Relaxed surfaces of CsRbNi18In16Sb4 (R3m)

Miller indices refer to the conventional cell with roughly a = 5.2 Å, c = 95.6 Å. A slab's termination, or an adsorbate's site, needn't be the most stable one. Unless it was free, the lattice is the bulk crystal's, which may come from another functional.

A (02-27) slab (5 Cs, 80 In, 90 Ni, 5 Rb and 20 Sb atoms), relaxed in r2SCAN+rVV10 with the first 82 atoms held:
200
Lattice="5.2385 0 0 2.6193 65.149 0 0 0 29.3516" pbc="T T F"
In 5.239 31.697 12.374
Sb 2.619 59.956 12.429
In 5.239 51.309 12.538
In 2.619 5.556 12.667
Ni 5.239 5.563 12.666
Ni 3.93 38.137 12.669
Ni 6.547 38.137 12.669
In 2.619 25.174 12.832
Ni 5.239 25.169 12.832
Ni 3.928 57.744 12.831
Ni 6.549 57.744 12.831
In 2.619 44.588 12.964
Sb 5.239 35.925 13.07
In 2.619 64.185 13.126
Sb 5.239 55.545 13.236
In 5.239 18.63 13.287
Ni 3.914 42.277 13.341
Ni 6.564 42.277 13.341
Ni 5.239 9.699 13.367
In 2.619 9.875 13.378
Ni 5.239 29.339 13.533
In 2.619 29.445 13.536
Ni 3.917 61.917 13.511
Ni 6.561 61.917 13.511
Rb 2.619 49.02 13.694
In 5.239 3.219 13.815
In 5.239 40.107 13.759
In 5.239 59.72 13.923
In 5.239 22.836 13.98
Cs 2.619 14.148 14.082
Ni 1.322 1.022 14.226
Ni 3.917 1.022 14.226
In 2.619 33.494 14.202
Ni 5.239 33.6 14.206
Ni 1.32 20.661 14.394
Ni 3.919 20.661 14.394
In 5.239 44.286 14.447
In 2.619 53.078 14.362
Ni 5.239 53.238 14.376
Sb 5.239 7.388 14.501
In 5.239 63.903 14.612
Sb 5.239 27.013 14.668
In 2.619 18.366 14.776
Ni 1.311 5.194 14.907
Ni 3.927 5.194 14.907
In 2.619 37.762 14.905
Ni 5.239 37.769 14.905
Ni 1.309 24.801 15.069
Ni 3.929 24.801 15.069
In 2.619 57.38 15.071
Ni 5.239 57.375 15.07
In 5.239 11.645 15.202
Sb 2.619 2.982 15.308
In 5.239 31.242 15.364
Sb 2.619 22.602 15.474
In 5.239 50.836 15.525
Ni 1.294 9.334 15.579
Ni 3.944 9.334 15.579
Ni 5.239 41.905 15.605
In 2.619 42.081 15.616
Ni 1.297 28.974 15.75
Ni 3.941 28.974 15.75
Ni 5.239 61.545 15.771
In 2.619 61.651 15.774
Rb 5.239 16.077 15.932
In 2.619 7.164 15.997
In 5.239 35.425 16.053
In 2.619 26.777 16.162
In 5.239 55.042 16.218
Cs 2.619 46.354 16.32
In 5.239 0.55 16.441
Ni 2.619 0.657 16.444
Ni 3.917 33.228 16.464
Ni 6.56 33.228 16.464
In 5.239 20.135 16.6
Ni 2.619 20.295 16.615
Ni 3.919 52.867 16.632
Ni 6.558 52.867 16.632
In 2.619 11.343 16.685
Sb 5.239 39.594 16.739
In 2.619 30.96 16.85
Sb 5.239 59.218 16.906
In 5.239 6.098 8.118
Cs 5.239 14.117 8.232
In 5.239 25.757 8.285
Ni 2.619 6.177 8.359
Ni 2.619 25.83 8.506
In 5.239 10.461 8.899
In 2.619 19.557 8.927
In 2.619 3.763 8.968
Ni 2.619 10.464 9.034
In 5.239 30.213 9.066
In 2.619 23.451 9.154
Ni 2.619 30.051 9.192
In 5.239 34.212 9.718
Sb 2.619 8.144 9.834
Ni 1.334 1.748 9.941
Ni 3.904 1.748 9.941
Ni 2.619 34.233 9.878
Sb 2.619 27.756 10.002
Ni 1.316 21.429 10.08
Ni 3.922 21.429 10.08
In 2.619 64.595 10.085
In 5.239 19.126 10.204
Ni 1.325 5.879 10.44
Ni 3.914 5.879 10.44
In 5.239 38.462 10.361
Ni 2.619 38.571 10.542
In 5.239 58.016 10.536
In 2.619 12.416 10.611
Ni 1.33 25.521 10.613
Ni 3.909 25.521 10.613
Cs 5.239 46.492 10.715
Sb 5.239 3.729 10.768
In 2.619 31.947 10.811
Ni 2.619 58.118 10.77
Sb 5.239 23.384 10.94
In 5.239 42.735 11.103
Ni 1.326 10.054 11.154
Ni 3.912 10.054 11.154
Rb 2.619 16.606 11.241
Ni 2.619 42.727 11.243
In 2.619 51.744 11.158
In 5.239 62.391 11.233
Ni 1.321 29.683 11.308
Ni 3.917 29.683 11.308
In 2.619 36.227 11.336
In 2.619 55.709 11.417
Ni 2.619 62.351 11.36
In 5.239 7.872 11.474
In 5.239 27.497 11.645
In 2.619 1.173 12.019
Ni 5.239 1.388 11.984
Ni 3.924 33.977 12.002
Ni 6.553 33.977 12.002
Sb 2.619 40.409 12.105
In 5.239 12.104 12.158
In 2.619 20.861 12.191
Ni 5.239 21.035 12.173
Ni 3.927 53.635 12.263
Ni 6.551 53.635 12.263
Ni 2.619 4.802 17.109
In 5.239 4.783 17.114
Ni 3.895 37.392 17.083
Ni 6.582 37.392 17.083
In 2.619 50.581 17.187
Ni 3.904 57.039 17.248
Ni 6.573 57.039 17.248
Ni 2.619 24.455 17.281
In 5.239 24.473 17.293
In 5.239 43.787 17.573
Ni 3.928 41.486 17.728
Ni 6.549 41.486 17.728
In 5.239 63.439 17.693
Ni 2.619 8.931 17.816
In 5.239 9.074 17.796
Sb 2.619 35.212 17.766
In 2.619 17.927 17.868
Sb 2.619 54.915 17.908
Ni 3.916 61.167 17.904
Ni 6.561 61.167 17.904
Ni 2.619 28.607 17.987
In 5.239 28.79 17.965
In 2.619 39.337 18.248
In 2.619 2.444 18.364
In 2.619 58.993 18.409
In 2.619 22.156 18.516
Ni 1.248 0.295 18.638
Ni 3.991 0.295 18.638
Ni 2.619 32.791 18.607
In 5.239 32.739 18.73
Ni 2.619 52.599 18.731
Cs 5.239 13.536 18.83
Ni 1.28 19.997 18.824
Ni 3.958 19.997 18.824
In 2.619 43.373 18.836
In 5.239 52.628 18.903
In 2.619 63.15 18.975
Sb 2.619 6.484 19.057
Sb 2.619 26.229 19.239
Ni 1.249 4.385 19.31
Ni 3.989 4.385 19.31
In 5.239 17.682 19.447
Rb 5.239 49.093 19.374
Ni 1.262 24.133 19.497
Ni 3.976 24.133 19.497
In 2.619 10.785 19.791
Sb 5.239 2.198 19.888
Ni 1.321 8.457 19.905
Ni 3.918 8.457 19.905
In 2.619 30.571 19.898
Ni 1.317 28.251 20.038
Ni 3.921 28.251 20.038
Sb 5.239 22.016 20.171
In 5.239 6.341 20.503
In 5.239 26.129 20.711
In 5.239 10.324 21.028
Ni 5.239 19.702 20.952
In 2.619 19.774 21.103
Rb 2.619 16.364 21.792
